Relaxed point defects in Ca2CuMg2P3 (P63/mmc)

Each is one defect in a periodic cell, named by the atoms that it adds and removes. Nearby atoms may have rearranged, and its site needn't be the most stable one. Unless it was free, the lattice is the bulk crystal's, which may come from another functional.

One Mg vacancy (Ca28Cu14Mg27P42, charge -2), relaxed in r2SCAN+rVV10:
111
Lattice="8.2652 7.1579 0 10.3315 -3.5789 0 2.0663 3.5789 -21.6724" pbc="T T T"
Mg 12.587 4.883 -20.871
Mg 16.341 4.886 -20.871
Mg 14.464 8.133 -20.869
Mg 10.334 1.192 -20.772
Mg 4.129 4.771 -20.773
Mg 8.263 4.772 -20.768
Mg 10.332 8.354 -20.773
P 8.241 2.365 -19.976
P 12.403 2.414 -19.975
P 6.187 5.995 -19.977
P 10.356 5.956 -19.979
P 18.566 5.957 -19.975
P 12.416 9.524 -19.975
P 14.461 5.966 -19.629
Ca 12.39 0 -18.23
Ca 14.456 3.538 -18.189
Ca 6.191 3.552 -18.244
Ca 10.347 3.593 -18.245
Ca 8.234 7.171 -18.245
Ca 12.352 7.178 -18.192
Ca 16.558 7.179 -18.187
Cu 14.444 5.973 -16.384
P 10.335 1.19 -16.255
Cu 4.113 2.396 -16.263
Cu 8.253 2.402 -16.27
Cu 12.375 2.39 -16.263
P 4.131 4.764 -16.253
P 8.264 4.769 -16.269
Cu 6.189 5.959 -16.269
Cu 10.302 5.972 -16.269
Cu 18.585 5.966 -16.261
P 10.326 8.351 -16.253
P 6.199 1.208 -16.223
P 12.379 4.763 -16.225
P 16.543 4.758 -16.225
Ca 14.459 3.601 -14.362
Ca 12.413 7.145 -14.362
Ca 16.504 7.146 -14.363
Ca 12.392 0 -14.348
Ca 6.194 3.576 -14.349
Ca 10.326 3.581 -14.35
Ca 8.257 7.156 -14.349
P 4.13 2.386 -12.558
P 8.265 2.385 -12.559
P 12.396 2.385 -12.556
P 6.198 5.964 -12.557
P 10.331 5.965 -12.558
P 18.596 5.966 -12.559
P 14.463 5.964 -12.549
Mg 6.2 1.195 -11.765
Mg 10.331 1.192 -11.766
Mg 14.465 1.195 -11.765
Mg 8.267 4.772 -11.764
Mg 12.398 4.771 -11.763
Mg 16.533 4.772 -11.764
Mg 10.333 8.351 -11.767
Mg 10.331 -1.192 -9.894
Mg 4.13 2.387 -9.893
Mg 8.264 2.386 -9.893
Mg 12.395 2.386 -9.89
Mg 6.197 5.965 -9.893
Mg 10.329 5.966 -9.893
Mg 14.462 5.965 -9.891
P 2.066 1.193 -9.112
P 6.199 1.195 -9.111
P 10.331 1.193 -9.111
P 14.465 1.194 -9.111
P 8.266 4.773 -9.113
P 12.397 4.774 -9.109
P 16.533 4.773 -9.111
Ca 8.272 -0.002 -7.3
Ca 12.403 -0.001 -7.298
Ca 6.207 3.584 -7.298
Ca 10.333 3.582 -7.299
Ca 14.472 3.581 -7.299
Ca 8.27 7.159 -7.296
Ca 12.399 7.163 -7.3
P 10.331 -1.191 -5.418
Cu 2.083 1.202 -5.371
Cu 6.218 1.189 -5.399
Cu 10.348 1.187 -5.39
Cu 14.479 1.19 -5.386
P 4.132 2.393 -5.424
P 8.27 2.391 -5.423
P 12.398 2.39 -5.446
P 16.532 2.39 -5.417
Cu 8.295 4.761 -5.37
Cu 12.414 4.766 -5.393
Cu 16.537 4.761 -5.371
P 10.332 5.972 -5.418
P 14.464 5.967 -5.426
Ca 4.14 -0.002 -3.462
Ca 8.274 0 -3.461
Ca 6.204 3.582 -3.459
Ca 8.273 7.159 -3.464
Ca 12.403 0.086 -3.385
Ca 10.414 3.537 -3.388
Ca 14.398 3.538 -3.389
P 10.305 1.176 -1.76
P 14.494 1.179 -1.762
P 12.401 4.799 -1.758
P 8.255 -2.404 -1.732
P 2.057 1.213 -1.732
P 6.198 1.193 -1.734
P 8.291 4.773 -1.734
Mg 6.162 -1.197 -0.953
Mg 10.299 -1.158 -0.953
Mg 16.517 2.343 -0.954
Mg 4.146 2.421 -0.953
Mg 8.285 2.355 -0.955
Mg 10.378 5.973 -0.954

One interstitial Ca atom (Ca29Cu14Mg28P42, charge +2), loosely relaxed in r2SCAN+rVV10:
113
Lattice="8.2652 7.1579 0 10.3315 -3.5789 0 2.0663 3.5789 -21.6724" pbc="T T T"
Mg 8.266 4.774 -20.735
Mg 12.415 4.791 -20.727
Mg 16.509 4.779 -20.725
Mg 14.471 8.325 -20.726
Mg 10.144 1.309 -20.644
Mg 4.328 4.878 -20.643
Mg 10.329 8.132 -20.642
P 12.405 2.359 -20.017
P 18.618 5.989 -20.015
P 12.367 9.554 -20.014
P 8.166 2.428 -19.896
P 10.341 5.862 -19.894
P 6.285 6.026 -19.891
P 14.463 5.962 -19.944
Ca 12.392 0 -18.083
Ca 6.193 3.588 -18.089
Ca 10.316 3.573 -18.089
Ca 14.465 3.602 -18.105
Ca 12.411 7.139 -18.103
Ca 8.269 7.153 -18.088
Ca 16.501 7.151 -18.104
P 10.329 1.186 -16.257
P 4.128 4.771 -16.257
P 10.333 8.349 -16.258
P 6.191 1.19 -16.239
Cu 4.114 2.39 -16.21
Cu 8.243 2.39 -16.206
Cu 12.381 2.392 -16.209
P 8.263 4.769 -16.222
P 12.397 4.765 -16.242
P 16.53 4.773 -16.24
Cu 6.181 5.975 -16.208
Cu 10.318 5.968 -16.208
Cu 14.444 5.97 -16.198
Cu 18.579 5.97 -16.209
Ca 8.257 0 -14.297
Ca 12.39 0 -14.297
Ca 6.193 3.581 -14.295
Ca 10.322 3.58 -14.295
Ca 14.458 3.579 -14.297
Ca 8.258 7.155 -14.296
Ca 12.389 7.157 -14.297
P 4.129 2.386 -12.563
P 8.264 2.385 -12.562
P 12.395 2.385 -12.562
P 6.196 5.965 -12.56
P 10.331 5.966 -12.561
P 14.463 5.965 -12.562
P 18.596 5.966 -12.564
Mg 6.199 1.194 -11.765
Mg 10.332 1.193 -11.764
Mg 14.464 1.194 -11.764
Mg 8.266 4.773 -11.765
Mg 12.399 4.773 -11.764
Mg 16.532 4.773 -11.765
Mg 10.331 8.352 -11.764
Mg 10.332 -1.193 -9.913
Mg 4.131 2.386 -9.912
Mg 8.264 2.386 -9.912
Mg 12.397 2.386 -9.911
Mg 6.199 5.965 -9.912
Mg 10.331 5.966 -9.912
Mg 14.464 5.965 -9.911
P 2.067 1.194 -9.112
P 6.201 1.194 -9.114
P 10.332 1.193 -9.115
P 14.467 1.194 -9.116
P 8.268 4.773 -9.113
P 12.399 4.774 -9.115
P 16.534 4.773 -9.113
Ca 8.274 0.002 -7.38
Ca 12.405 0.004 -7.38
Ca 6.205 3.581 -7.379
Ca 10.341 3.58 -7.381
Ca 14.47 3.579 -7.381
Ca 8.273 7.159 -7.379
Ca 12.406 7.16 -7.379
Cu 2.084 1.19 -5.468
Cu 6.219 1.19 -5.476
Cu 10.345 1.191 -5.469
Cu 14.482 1.185 -5.468
P 12.4 2.39 -5.455
Cu 8.282 4.767 -5.467
Cu 12.42 4.769 -5.471
Cu 16.549 4.77 -5.466
P 10.33 -1.19 -5.419
P 4.133 2.386 -5.436
P 8.266 2.395 -5.433
P 16.535 2.388 -5.419
P 10.334 5.974 -5.419
P 14.472 5.969 -5.436
Ca 4.162 0.009 -3.572
Ca 8.253 0.02 -3.572
Ca 12.394 0.006 -3.588
Ca 6.198 3.558 -3.57
Ca 10.348 3.587 -3.588
Ca 14.469 3.572 -3.587
Ca 8.27 7.16 -3.592
P 14.378 1.134 -1.785
P 10.322 1.298 -1.782
P 12.497 4.733 -1.781
P 8.295 -2.395 -1.662
P 2.046 1.172 -1.659
P 6.2 1.198 -1.732
P 8.259 4.801 -1.658
Mg 10.333 -0.972 -1.033
Mg 16.335 2.281 -1.032
Mg 4.155 2.381 -0.95
Mg 10.519 5.851 -1.031
Mg 6.192 -1.166 -0.949
Mg 8.247 2.369 -0.949
Mg 12.397 2.387 -0.941
Ca 0 0.001 -0.002

One interstitial Cu atom (Ca28Cu15Mg28P42, charge +1), relaxed in r2SCAN+rVV10:
113
Lattice="8.2652 7.1579 0 10.3315 -3.5789 0 2.0663 3.5789 -21.6724" pbc="T T T"
Mg 10.362 1.176 -20.685
Mg 16.489 4.727 -20.685
Mg 4.098 4.757 -20.686
Mg 8.264 4.774 -20.708
Mg 12.38 4.834 -20.684
Mg 14.526 8.339 -20.685
Mg 10.333 8.387 -20.687
P 8.297 2.39 -19.927
P 12.394 2.424 -19.918
P 6.179 5.936 -19.929
P 18.565 5.948 -19.921
P 10.309 5.993 -19.927
P 14.464 5.967 -19.923
P 12.426 9.529 -19.921
Ca 12.39 0.003 -18.122
Ca 6.201 3.575 -18.133
Ca 10.322 3.591 -18.132
Ca 14.454 3.579 -18.127
Ca 8.248 7.152 -18.133
Ca 12.391 7.161 -18.13
Ca 16.525 7.157 -18.126
P 6.198 1.191 -16.238
P 10.331 1.19 -16.243
Cu 4.115 2.393 -16.234
Cu 8.249 2.394 -16.228
Cu 12.377 2.395 -16.234
P 4.129 4.769 -16.243
P 8.262 4.771 -16.236
P 12.393 4.772 -16.238
P 16.526 4.768 -16.238
Cu 6.179 5.969 -16.229
Cu 10.311 5.975 -16.229
Cu 14.443 5.972 -16.231
Cu 18.579 5.969 -16.234
P 10.328 8.351 -16.243
Ca 8.259 -0.002 -14.318
Ca 12.39 0.001 -14.317
Ca 6.19 3.578 -14.317
Ca 10.327 3.58 -14.317
Ca 14.455 3.58 -14.317
Ca 8.256 7.16 -14.317
Ca 12.391 7.159 -14.317
P 4.129 2.386 -12.558
P 8.264 2.386 -12.56
P 12.397 2.386 -12.558
P 6.197 5.965 -12.557
P 10.33 5.965 -12.559
P 14.464 5.965 -12.558
P 18.596 5.967 -12.557
Mg 6.2 1.194 -11.771
Mg 10.332 1.195 -11.77
Mg 14.465 1.192 -11.769
Mg 8.266 4.773 -11.769
Mg 12.4 4.773 -11.77
Mg 16.533 4.772 -11.769
Mg 10.331 8.351 -11.768
Mg 10.332 -1.192 -9.911
Mg 4.132 2.385 -9.913
Mg 8.265 2.386 -9.915
Mg 12.397 2.386 -9.914
Mg 6.197 5.964 -9.911
Mg 10.333 5.964 -9.912
Mg 14.465 5.965 -9.914
P 2.071 1.193 -9.107
P 6.202 1.194 -9.111
P 10.332 1.194 -9.111
P 14.465 1.192 -9.11
P 8.268 4.77 -9.109
P 12.402 4.773 -9.11
P 16.531 4.774 -9.108
Ca 8.27 0.012 -7.362
Ca 12.405 0.009 -7.364
Ca 6.201 3.572 -7.361
Ca 10.348 3.576 -7.365
Ca 14.465 3.576 -7.365
Ca 8.274 7.159 -7.391
Ca 12.418 7.156 -7.361
Cu 2.104 1.197 -5.471
Cu 8.285 4.75 -5.47
Cu 16.532 4.78 -5.471
P 10.331 -1.176 -5.442
Cu 6.221 1.188 -5.426
Cu 10.346 1.2 -5.434
Cu 14.475 1.181 -5.436
P 4.136 2.386 -5.404
P 8.267 2.394 -5.405
P 12.401 2.389 -5.417
P 16.523 2.382 -5.442
Cu 12.429 4.761 -5.433
P 10.348 5.966 -5.441
P 14.47 5.969 -5.406
Ca 8.272 7.161 -3.745
Ca 4.154 -0.014 -3.518
Ca 8.277 0.019 -3.516
Ca 12.374 0.002 -3.526
Ca 6.187 3.576 -3.516
Ca 10.356 3.604 -3.527
Ca 14.485 3.554 -3.525
P 8.348 -2.433 -1.683
P 1.979 1.148 -1.683
P 14.407 1.124 -1.727
P 6.197 1.194 -1.71
P 10.301 1.278 -1.722
P 12.49 4.758 -1.725
P 8.271 4.868 -1.682
Cu 8.27 7.152 -1.032
Mg 6.261 -1.189 -0.889
Mg 10.323 -1.018 -0.873
Mg 4.098 2.332 -0.887
Mg 16.379 2.298 -0.874
Mg 8.23 2.437 -0.888
Mg 12.397 2.387 -0.906
Mg 10.486 5.877 -0.875

Mg in place of one Cu atom (Ca28Cu13Mg29P42, charge +1), relaxed in r2SCAN+rVV10:
112
Lattice="8.2652 7.1579 0 10.3315 -3.5789 0 2.0663 3.5789 -21.6724" pbc="T T T"
Mg 8.26 4.777 -20.784
Mg 16.539 4.775 -20.782
Mg 10.331 8.344 -20.783
Mg 14.465 8.352 -20.775
Mg 10.337 1.196 -20.738
Mg 4.128 4.776 -20.737
Mg 12.399 4.768 -20.737
P 8.256 2.389 -19.965
P 6.205 5.968 -19.963
P 10.323 5.97 -19.964
P 14.471 5.971 -19.964
P 18.594 5.957 -19.963
P 12.397 9.535 -19.964
P 12.395 2.387 -19.854
Ca 12.391 -0.113 -18.242
Ca 6.197 3.569 -18.202
Ca 10.231 3.635 -18.245
Ca 14.555 3.635 -18.241
Ca 8.258 7.157 -18.196
Ca 12.397 7.165 -18.2
Ca 16.514 7.16 -18.199
P 6.198 1.189 -16.256
P 10.256 1.156 -16.256
Cu 4.124 2.356 -16.256
Cu 8.224 2.407 -16.256
Mg 12.391 2.384 -16.255
P 4.199 4.725 -16.255
P 8.265 4.77 -16.257
P 16.534 4.764 -16.256
P 12.396 4.853 -16.255
Cu 18.57 5.95 -16.256
Cu 6.208 5.976 -16.257
Cu 10.3 5.989 -16.257
Cu 14.469 5.99 -16.256
P 10.323 8.349 -16.256
Ca 12.392 -0.114 -14.269
Ca 8.249 0.003 -14.313
Ca 6.198 3.569 -14.309
Ca 10.229 3.636 -14.267
Ca 14.557 3.635 -14.27
Ca 8.259 7.156 -14.317
Ca 12.397 7.166 -14.311
P 12.397 2.388 -12.659
P 4.133 2.378 -12.546
P 8.256 2.389 -12.546
P 6.205 5.968 -12.548
P 10.324 5.97 -12.549
P 14.472 5.971 -12.547
P 18.595 5.956 -12.549
Mg 10.339 1.196 -11.774
Mg 14.46 1.197 -11.774
Mg 12.4 4.768 -11.774
Mg 6.2 1.193 -11.736
Mg 8.261 4.778 -11.728
Mg 16.54 4.775 -11.728
Mg 10.332 8.344 -11.728
Mg 10.335 -1.189 -9.883
Mg 4.132 2.386 -9.884
Mg 8.265 2.386 -9.884
Mg 12.398 2.387 -9.908
Mg 6.195 5.966 -9.882
Mg 10.333 5.962 -9.883
Mg 14.464 5.963 -9.884
P 2.069 1.191 -9.098
P 6.201 1.193 -9.1
P 10.342 1.201 -9.125
P 14.458 1.197 -9.126
P 8.266 4.773 -9.1
P 12.4 4.763 -9.125
P 16.536 4.775 -9.098
Ca 8.276 0.004 -7.33
Ca 12.405 0.005 -7.332
Ca 6.203 3.581 -7.329
Ca 10.341 3.579 -7.331
Ca 14.468 3.578 -7.332
Ca 8.273 7.158 -7.327
Ca 12.405 7.155 -7.329
P 10.334 -1.187 -5.42
Cu 2.083 1.19 -5.42
Cu 6.219 1.188 -5.42
Cu 10.35 1.188 -5.419
Cu 14.48 1.19 -5.418
P 4.134 2.39 -5.42
P 8.269 2.389 -5.42
P 12.399 2.389 -5.418
P 16.531 2.391 -5.42
Cu 8.284 4.767 -5.418
Cu 12.416 4.765 -5.417
Cu 16.549 4.768 -5.42
P 10.334 5.969 -5.418
P 14.467 5.968 -5.42
Ca 4.137 0.003 -3.51
Ca 8.275 0 -3.507
Ca 12.401 -0.001 -3.507
Ca 6.205 3.58 -3.513
Ca 10.338 3.577 -3.508
Ca 14.474 3.582 -3.508
Ca 8.272 7.163 -3.508
P 8.275 -2.38 -1.713
P 2.058 1.197 -1.713
P 6.198 1.195 -1.74
P 10.334 1.184 -1.713
P 14.467 1.195 -1.74
P 8.267 4.77 -1.741
P 12.399 4.772 -1.738
Mg 6.199 -1.193 -0.955
Mg 4.127 2.387 -0.956
Mg 8.266 2.382 -0.957
Mg 12.397 2.385 -0.954
Mg 16.532 2.389 -0.956
Mg 10.33 5.966 -0.954
Mg 10.331 -1.193 -0.931

Cu in place of one Mg atom (Ca28Cu15Mg27P42, charge -1), relaxed in r2SCAN+rVV10:
112
Lattice="8.2652 7.1579 0 10.3315 -3.5789 0 2.0663 3.5789 -21.6724" pbc="T T T"
Mg 10.34 1.207 -20.753
Mg 4.14 4.758 -20.754
Mg 8.265 4.774 -20.754
Mg 12.556 4.862 -20.794
Mg 16.372 4.865 -20.795
Mg 14.463 8.171 -20.791
Mg 10.314 8.353 -20.755
P 8.242 2.371 -19.97
P 12.412 2.409 -19.969
P 6.192 5.989 -19.971
P 10.353 5.956 -19.972
P 18.564 5.968 -19.968
P 12.405 9.519 -19.969
P 14.461 5.966 -19.639
Ca 12.39 0 -18.202
Ca 14.459 3.538 -18.163
Ca 6.19 3.557 -18.213
Ca 10.342 3.59 -18.214
Ca 8.237 7.169 -18.215
Ca 12.351 7.176 -18.167
Ca 16.557 7.181 -18.161
Cu 14.443 5.973 -16.36
P 10.334 1.191 -16.252
Cu 4.112 2.396 -16.253
Cu 8.251 2.403 -16.257
Cu 12.374 2.39 -16.254
P 8.263 4.769 -16.265
Cu 6.187 5.96 -16.256
Cu 10.301 5.971 -16.258
Cu 18.585 5.967 -16.252
P 10.325 8.351 -16.25
P 6.197 1.207 -16.222
P 4.13 4.764 -16.249
P 12.38 4.763 -16.225
P 16.541 4.759 -16.225
Ca 8.24 -0.011 -14.35
Ca 12.409 7.146 -14.35
Ca 12.391 0 -14.338
Ca 6.192 3.576 -14.338
Ca 10.326 3.58 -14.34
Ca 14.458 3.599 -14.35
Ca 8.256 7.156 -14.339
P 4.13 2.385 -12.553
P 8.265 2.385 -12.555
P 12.396 2.386 -12.553
P 6.197 5.964 -12.553
P 10.331 5.964 -12.555
P 18.596 5.965 -12.555
P 14.463 5.964 -12.545
Mg 6.2 1.194 -11.764
Mg 10.331 1.192 -11.765
Mg 14.465 1.194 -11.765
Mg 8.266 4.772 -11.764
Mg 12.398 4.772 -11.762
Mg 16.534 4.772 -11.763
Mg 10.332 8.35 -11.766
Mg 10.331 -1.193 -9.898
Mg 4.132 2.385 -9.897
Mg 8.264 2.385 -9.898
Mg 12.397 2.385 -9.894
Mg 6.199 5.964 -9.897
Mg 10.33 5.966 -9.898
Mg 14.464 5.965 -9.895
P 2.068 1.193 -9.105
P 6.201 1.194 -9.105
P 10.331 1.192 -9.107
P 14.467 1.192 -9.106
P 8.267 4.772 -9.106
P 12.398 4.774 -9.105
P 16.534 4.772 -9.104
Ca 8.272 0.001 -7.32
Ca 12.406 -0.002 -7.324
Ca 6.207 3.577 -7.318
Ca 10.336 3.58 -7.324
Ca 14.472 3.58 -7.324
Ca 8.273 7.158 -7.318
Ca 12.406 7.161 -7.319
P 12.4 2.39 -5.452
P 10.336 -1.19 -5.416
Cu 2.088 1.19 -5.4
Cu 6.22 1.187 -5.396
Cu 10.355 1.189 -5.413
Cu 14.479 1.19 -5.413
P 4.136 2.388 -5.415
P 8.268 2.39 -5.414
P 16.532 2.39 -5.414
Cu 8.286 4.764 -5.399
Cu 12.417 4.762 -5.414
Cu 16.547 4.768 -5.399
P 10.334 5.968 -5.417
P 14.469 5.968 -5.415
Ca 4.141 -0.028 -3.475
Ca 8.299 0.013 -3.474
Ca 12.409 0.024 -3.465
Ca 6.181 3.593 -3.474
Ca 10.36 3.565 -3.466
Ca 14.449 3.57 -3.465
Ca 8.274 7.158 -3.478
P 8.27 -2.376 -1.728
P 2.077 1.182 -1.73
P 6.203 1.194 -1.731
P 10.404 1.226 -1.724
P 14.399 1.231 -1.725
P 12.399 4.696 -1.72
P 8.254 4.772 -1.732
Cu 12.394 2.394 -1.323
Mg 6.169 -1.21 -0.935
Mg 10.342 -1.165 -0.934
Mg 4.133 2.42 -0.936
Mg 8.295 2.368 -0.937
Mg 16.495 2.377 -0.935
Mg 10.351 5.939 -0.935
